Relaxed surfaces of TeSc4P3 (R-3m)

Miller indices refer to the conventional cell with roughly a = 3.8 Å, c = 37.9 Å. A slab's termination, or an adsorbate's site, needn't be the most stable one. Unless it was free, the lattice is the bulk crystal's, which may come from another functional.

A (01-18) slab with PSc4Te5 beyond the crystal's formula (22 P, 32 Sc and 12 Te atoms), relaxed in r2SCAN+rVV10:
66
Lattice="7.6627 0 0 0 15.4541 0 0 0 28.5019" pbc="T T F"
Te 0.52 2.112 8.226
Te 3.308 2.117 8.255
Te 5.746 13.514 9.8
Te 1.914 13.601 9.811
P 1.914 9.522 10.068
P 5.747 9.528 10.069
Sc 3.817 11.25 10.133
Sc 0.013 11.253 10.136
P 1.913 5.767 10.157
P 5.746 5.867 10.166
Sc 3.96 0.26 10.329
Sc 7.526 0.269 10.315
P 5.743 2.095 10.285
Sc 3.939 4.072 10.337
Sc 7.551 4.073 10.306
Sc 0.023 7.618 10.369
Sc 3.807 7.622 10.372
Sc 1.919 9.373 12.733
Sc 5.742 9.372 12.719
P 0.016 0.203 12.889
P 3.819 0.198 12.898
Sc 5.733 2.082 12.927
P 0.014 3.902 12.873
P 3.815 3.904 12.914
Sc 1.925 5.749 12.889
Sc 5.739 5.774 12.919
P 0.002 7.647 12.949
P 3.828 7.644 12.94
Te 0 11.658 12.886
Te 3.831 11.661 12.889
Sc 1.915 13.925 12.922
Sc 5.749 13.911 12.954
Sc 1.929 2.073 13.096
Sc 7.649 3.883 15.406
Sc 3.83 7.498 15.548
Sc 3.839 0.181 15.583
Sc 7.653 0.206 15.613
P 1.902 2.054 15.629
P 5.763 2.051 15.588
Sc 3.845 3.873 15.575
P 1.9 5.753 15.613
P 5.759 5.758 15.604
Sc 0.001 7.485 15.58
Te 5.747 9.749 15.612
Te 1.915 9.752 15.616
P 1.914 13.763 15.553
P 5.75 13.766 15.562
Sc 3.836 12.037 15.783
Sc 7.659 12.036 15.769
Sc 1.892 13.791 18.133
Sc 5.772 13.787 18.13
Sc 2.027 1.883 18.196
Sc 5.64 1.883 18.165
P 3.835 3.861 18.217
Sc 2.053 5.686 18.187
Sc 5.618 5.695 18.172
P 3.833 0.088 18.336
P 0.003 0.189 18.345
Sc 1.903 10.157 18.366
Sc 5.761 10.16 18.369
P 0.002 11.888 18.434
P 3.832 11.882 18.433
Te 0.002 7.809 18.691
Te 3.832 7.896 18.702
Te 6.27 3.839 20.247
Te 1.396 3.843 20.276

A (01-18) slab with PSc6Te5 beyond the crystal's formula (22 P, 34 Sc and 12 Te atoms), relaxed in r2SCAN+rVV10:
68
Lattice="3.8314 0 0 0 30.9081 0 0 0 28.5019" pbc="T T F"
Te 0 1.494 7.06
Sc 1.916 3.167 8.072
Te 0 17.524 8.765
Te 1.916 13.344 9.704
Te 1.916 29.086 9.772
P 1.916 5.673 9.995
P 1.916 9.368 10.019
Sc 0 0.457 10.113
Sc 0 11.079 10.092
P 1.916 25.098 10.122
P 1.916 21.441 10.173
Sc 0 26.828 10.157
P 1.916 2.16 10.341
Sc 0 7.491 10.311
Sc 0 15.347 10.342
Sc 0 19.798 10.353
Sc 0 23.241 10.416
Sc 0 4.003 10.57
Sc 1.916 9.298 12.681
P 0 0.2 12.789
Te 0 11.595 12.836
Sc 1.916 24.891 12.783
Sc 1.916 2.071 12.931
P 0 7.582 12.925
Sc 1.916 13.869 12.929
P 0 15.637 12.867
P 0 19.361 12.875
Sc 1.916 21.276 12.947
Te 0 27.165 12.924
Sc 1.916 29.401 12.904
P 0 3.927 13.025
Sc 1.916 5.737 12.99
Sc 1.916 17.507 13.049
P 0 23.153 12.979
Sc 0 0.218 15.512
P 1.916 2.029 15.476
P 1.916 13.71 15.523
Sc 0 19.357 15.452
Sc 0 3.885 15.571
Sc 0 7.462 15.598
Te 1.916 9.698 15.577
Sc 0 15.588 15.555
P 1.916 17.503 15.627
P 1.916 21.226 15.635
Sc 0 22.994 15.573
P 1.916 29.281 15.577
P 1.916 5.755 15.713
Sc 0 11.973 15.719
Te 1.916 25.268 15.666
Sc 0 27.566 15.82
Sc 1.916 1.952 17.932
Sc 1.916 13.622 18.086
Sc 1.916 17.065 18.148
P 0 3.796 18.161
Sc 1.916 21.516 18.16
Sc 1.916 29.372 18.191
Sc 1.916 10.035 18.345
P 0 15.423 18.329
Sc 1.916 5.499 18.389
P 0 11.765 18.38
Sc 1.916 25.785 18.41
P 0 0.282 18.506
P 0 27.496 18.483
Te 0 7.777 18.729
Te 0 23.519 18.798
Te 1.916 19.339 19.737
Sc 0 2.789 20.43
Te 1.916 4.461 21.442

A (01-18) slab with Te2 beyond the crystal's formula (12 P, 16 Sc and 6 Te atoms), relaxed in r2SCAN+rVV10:
34
Lattice="3.8314 0 0 0 15.4541 0 0 0 28.5019" pbc="T T F"
Te 0.773 2.164 8.109
Te 1.895 13.537 9.788
P 1.877 9.513 10.068
Sc 3.796 11.242 10.126
P 1.886 5.814 10.196
Sc 3.825 0.317 10.29
P 1.921 2.087 10.296
Sc 3.811 4.014 10.348
Sc 3.792 7.599 10.378
Sc 1.859 9.387 12.723
P 3.75 0.18 12.874
P 3.745 3.927 12.937
Sc 1.849 5.771 12.922
Te 3.771 11.655 12.883
Sc 1.845 13.898 12.919
Sc 1.808 2.092 12.952
P 3.772 7.654 12.961
P 1.857 13.756 15.541
Sc 3.764 0.184 15.58
P 1.83 2.029 15.565
Sc 3.723 3.864 15.55
P 1.835 5.775 15.628
Sc 3.761 7.511 15.583
Te 1.856 9.755 15.619
Sc 3.775 12.023 15.779
Sc 1.876 13.81 18.124
Sc 1.895 1.942 18.154
P 0.006 3.868 18.206
Sc 1.91 5.638 18.212
P 3.801 0.142 18.306
Sc 1.88 10.168 18.376
P 3.793 11.897 18.434
Te 3.811 7.872 18.714
Te 2.688 3.791 20.393

A (01-18) slab (12 P, 16 Sc and 4 Te atoms), relaxed in r2SCAN+rVV10:
32
Lattice="3.8314 0 0 0 15.4541 0 0 0 23.5195" pbc="T T F"
Te 1.916 5.971 7.316
P 1.916 1.919 7.575
Sc 0 3.654 7.637
P 1.916 9.962 7.675
P 1.916 13.652 7.705
Sc 0 8.25 7.861
Sc 0 11.836 7.925
Sc 0 15.44 7.885
Sc 1.916 1.784 10.225
Te 0 4.059 10.395
Sc 1.916 6.309 10.426
P 0 8.043 10.399
Sc 1.916 9.954 10.418
Sc 1.916 13.618 10.431
P 0 0.054 10.468
P 0 11.784 10.473
P 1.916 9.882 13.047
Te 1.916 2.153 13.125
P 1.916 6.158 13.051
Sc 0 8.047 13.089
Sc 0 11.712 13.101
P 1.916 13.623 13.12
Sc 0 15.356 13.094
Sc 0 4.428 13.295
Sc 1.916 6.225 15.634
Sc 1.916 9.83 15.595
Sc 1.916 13.416 15.658
P 0 8.013 15.814
P 0 11.704 15.845
Sc 1.916 2.558 15.883
P 0 4.293 15.945
Te 0 0.241 16.203

A (01-18) slab with Te2 beyond the crystal's formula (24 P, 32 Sc and 10 Te atoms), relaxed in r2SCAN+rVV10:
66
Lattice="7.6627 0 0 0 15.4541 0 0 0 28.5019" pbc="T T F"
Te 6.72 2.15 8.038
Te 1.881 13.547 9.789
Te 5.726 13.564 9.811
P 1.9 9.518 10.064
P 5.729 9.516 10.067
Sc 7.641 11.246 10.123
Sc 3.82 11.253 10.128
P 1.953 2.109 10.247
P 5.62 2.093 10.248
P 1.888 5.815 10.195
P 5.722 5.798 10.188
Sc 0.026 0.406 10.255
Sc 7.659 3.974 10.325
Sc 3.74 0.316 10.377
Sc 3.769 4.022 10.43
Sc 3.818 7.592 10.375
Sc 7.636 7.592 10.373
Sc 1.904 9.383 12.716
Sc 5.741 9.384 12.718
P 0.002 0.182 12.858
P 3.842 0.184 12.905
Sc 1.916 2.093 12.927
Sc 5.784 2.096 12.943
P 7.662 3.93 12.929
Sc 1.904 5.765 12.931
Sc 5.748 5.767 12.912
Te 3.826 11.654 12.886
Te 7.661 11.656 12.884
Sc 1.914 13.903 12.922
Sc 5.754 13.905 12.911
P 3.835 3.927 12.964
P 3.823 7.655 12.961
P 7.655 7.652 12.956
P 5.743 2.028 15.538
P 1.923 13.758 15.546
P 5.756 13.754 15.541
Sc 0.011 0.19 15.571
Sc 3.83 0.189 15.59
P 1.917 2.025 15.573
Sc 0 3.863 15.575
Sc 3.794 3.859 15.559
P 1.914 5.774 15.644
P 5.736 5.771 15.597
Sc 0.002 7.506 15.58
Sc 3.825 7.505 15.591
Te 1.918 9.753 15.618
Te 5.752 9.755 15.616
Sc 0.012 12.026 15.785
Sc 3.837 12.025 15.784
Sc 5.81 1.933 18.072
Sc 5.838 5.64 18.125
Sc 1.942 13.818 18.129
Sc 5.761 13.817 18.127
Sc 1.919 1.981 18.177
Sc 1.89 5.55 18.247
P 0.027 0.141 18.307
P 3.856 0.158 18.314
P 7.626 3.846 18.255
P 3.959 3.863 18.253
Sc 1.938 10.163 18.379
Sc 5.759 10.156 18.373
P 0.015 11.891 18.438
P 3.85 11.893 18.435
Te 3.852 7.846 18.691
Te 0.035 7.863 18.713
Te 2.859 3.806 20.463

A (01-18) slab with Sc2Te2 beyond the crystal's formula (24 P, 34 Sc and 10 Te atoms), relaxed in r2SCAN+rVV10:
68
Lattice="3.8314 0 0 0 30.9081 0 0 0 28.5019" pbc="T T F"
Te 0 1.365 7.069
Sc 1.916 3.064 8.038
Te 1.916 13.554 9.815
Te 1.916 29.036 9.77
P 1.916 5.746 10.046
Sc 0 0.439 10.114
P 1.916 9.491 10.059
Sc 0 11.234 10.132
P 1.916 24.985 10.063
Sc 0 26.727 10.114
P 1.916 17.556 10.167
P 1.916 21.255 10.193
P 1.916 2.167 10.342
Sc 0 7.571 10.342
Sc 0 15.843 10.356
Sc 0 19.435 10.416
Sc 0 23.045 10.372
Sc 0 4.037 10.552
Sc 1.916 9.35 12.714
Sc 1.916 24.849 12.711
P 0 0.187 12.785
Sc 1.916 2.075 12.931
Te 0 11.636 12.889
Sc 1.916 13.896 12.921
P 0 15.633 12.894
Sc 1.916 17.55 12.911
Sc 1.916 21.222 12.92
Te 0 27.125 12.878
Sc 1.916 29.378 12.875
P 0 3.941 13.018
Sc 1.916 5.767 12.995
P 0 7.625 12.953
P 0 19.384 12.963
P 0 23.116 12.955
Sc 0 0.189 15.507
P 1.916 2.015 15.484
P 1.916 13.747 15.547
P 1.916 17.479 15.538
P 1.916 29.238 15.549
Sc 0 3.88 15.571
Sc 0 7.485 15.627
Te 1.916 9.738 15.624
Sc 0 15.641 15.582
Sc 0 19.314 15.591
P 1.916 21.231 15.608
Sc 0 22.967 15.581
Te 1.916 25.227 15.613
P 1.916 5.768 15.717
Sc 0 12.015 15.791
Sc 0 27.513 15.788
Sc 1.916 1.918 17.95
Sc 1.916 13.818 18.13
Sc 1.916 17.429 18.085
Sc 1.916 21.021 18.146
P 0 3.788 18.16
Sc 1.916 29.292 18.16
P 0 15.609 18.309
P 0 19.307 18.334
Sc 1.916 5.516 18.388
Sc 1.916 10.137 18.388
P 0 11.878 18.439
Sc 1.916 25.629 18.37
P 0 27.373 18.443
P 0 0.21 18.456
Te 0 7.827 18.732
Te 0 23.309 18.687
Sc 0 2.891 20.464
Te 1.916 4.59 21.432
